Relaxed structures: VSn2

Films of VSn2 with (0001) faces were cut to different thicknesses. Each has the bulk's composition, and bare surfaces. The in-plane lattice was held at the bulk's, and all atoms relaxed.

VSn2 (P6222), spin-polarized, relaxed in PBEsol:
{"group": "P6_222", "cell": {"a": 5.216, "c": 7.288}, "sites": [["Sn", "6i", 0.1698, 0.3396, 0], ["V", "3c", 0, 0.5, "2/3"]]}

The (0001) surface of VSn2 (P6222), 4.9 Å film, spin-polarized, relaxed in PBEsol:
6
Lattice="5.2161 0 0 -2.608 4.5172 0 0 0 15.4292" pbc="T T F"
Sn 1.311 0.749 6.361
Sn 1.297 3.769 6.361
V -1.304 2.259 6.67
V 2.608 0 8.759
Sn -0.007 1.51 9.068
Sn 2.616 3.007 9.068

The (0001) surface of VSn2 (P6222), 4.9 Å film, spin-polarized, relaxed in r2SCAN:
6
Lattice="5.259 0 0 -2.6295 4.5544 0 0 0 15.4292" pbc="T T F"
Sn 1.303 0.766 6.298
Sn 1.327 3.788 6.298
V -1.315 2.277 6.673
V 2.63 0 8.756
Sn 0.012 1.511 9.132
Sn 2.617 3.043 9.132

The (0001) surface of VSn2 (P6222), 7.3 Å film, spin-polarized, relaxed in PBEsol:
9
Lattice="5.2161 0 0 -2.608 4.5172 0 0 0 17.8584" pbc="T T F"
Sn 1.368 0.731 6.347
Sn 1.24 3.786 6.347
V -1.304 2.259 6.665
V 2.608 0 8.929
Sn 0 1.499 8.929
Sn 2.608 3.019 8.929
V 1.304 2.259 11.194
Sn 3.848 0.731 11.512
Sn -1.24 3.786 11.512

The (0001) surface of VSn2 (P6222), 7.3 Å film, spin-polarized, relaxed in r2SCAN (doubtful):
9
Lattice="5.259 0 0 -2.6295 4.5544 0 0 0 17.8584" pbc="T T F"
Sn 1.37 0.75 6.227
Sn 1.259 3.804 6.227
V -1.315 2.277 6.619
V 2.63 0 8.929
Sn 0 1.489 8.929
Sn 2.63 3.066 8.929
V 1.315 2.277 11.239
Sn 3.889 0.75 11.632
Sn -1.259 3.804 11.632

The (0001) surface of VSn2 (P6222), 9.7 Å film, spin-polarized, relaxed in PBEsol (doubtful):
12
Lattice="5.2161 0 0 -2.608 4.5172 0 0 0 20.2876" pbc="T T F"
Sn 1.362 0.729 6.322
Sn 1.246 3.789 6.322
V -1.304 2.259 6.68
Sn 0.04 1.516 8.916
Sn 2.568 3.002 8.916
V 2.608 0 8.951
V 1.304 2.259 11.336
Sn 3.883 0.723 11.371
Sn -1.275 3.794 11.371
V -1.304 2.259 13.607
Sn 1.312 0.815 13.966
Sn 1.296 3.702 13.966

The (0001) surface of VSn2 (P6222), 9.7 Å film, spin-polarized, relaxed in r2SCAN (doubtful):
12
Lattice="5.259 0 0 -2.6295 4.5544 0 0 0 20.2876" pbc="T T F"
Sn 1.38 0.744 6.22
Sn 1.25 3.811 6.22
V -1.315 2.277 6.6
V 2.63 0 8.946
Sn 0.04 1.52 8.885
Sn 2.589 3.035 8.885
V 1.315 2.277 11.342
Sn 3.923 0.725 11.403
Sn -1.293 3.829 11.403
V -1.315 2.277 13.687
Sn 1.334 0.823 14.067
Sn 1.296 3.732 14.067

The (0001) surface of VSn2 (P6222), 12.1 Å film, spin-polarized, relaxed in PBEsol (doubtful):
15
Lattice="5.2161 0 0 -2.608 4.5172 0 0 0 22.7168" pbc="T T F"
Sn 1.37 0.727 6.311
Sn 1.238 3.79 6.311
V -1.304 2.259 6.667
Sn 0.045 1.511 8.908
Sn 2.563 3.006 8.908
V 2.608 0 8.956
Sn 3.876 0.774 11.358
V 1.304 2.259 11.358
Sn -1.268 3.743 11.358
Sn 1.286 0.795 13.809
V -1.304 2.259 13.761
Sn 1.322 3.723 13.809
V 2.608 0 16.05
Sn -0.056 1.55 16.406
Sn 2.664 2.967 16.406
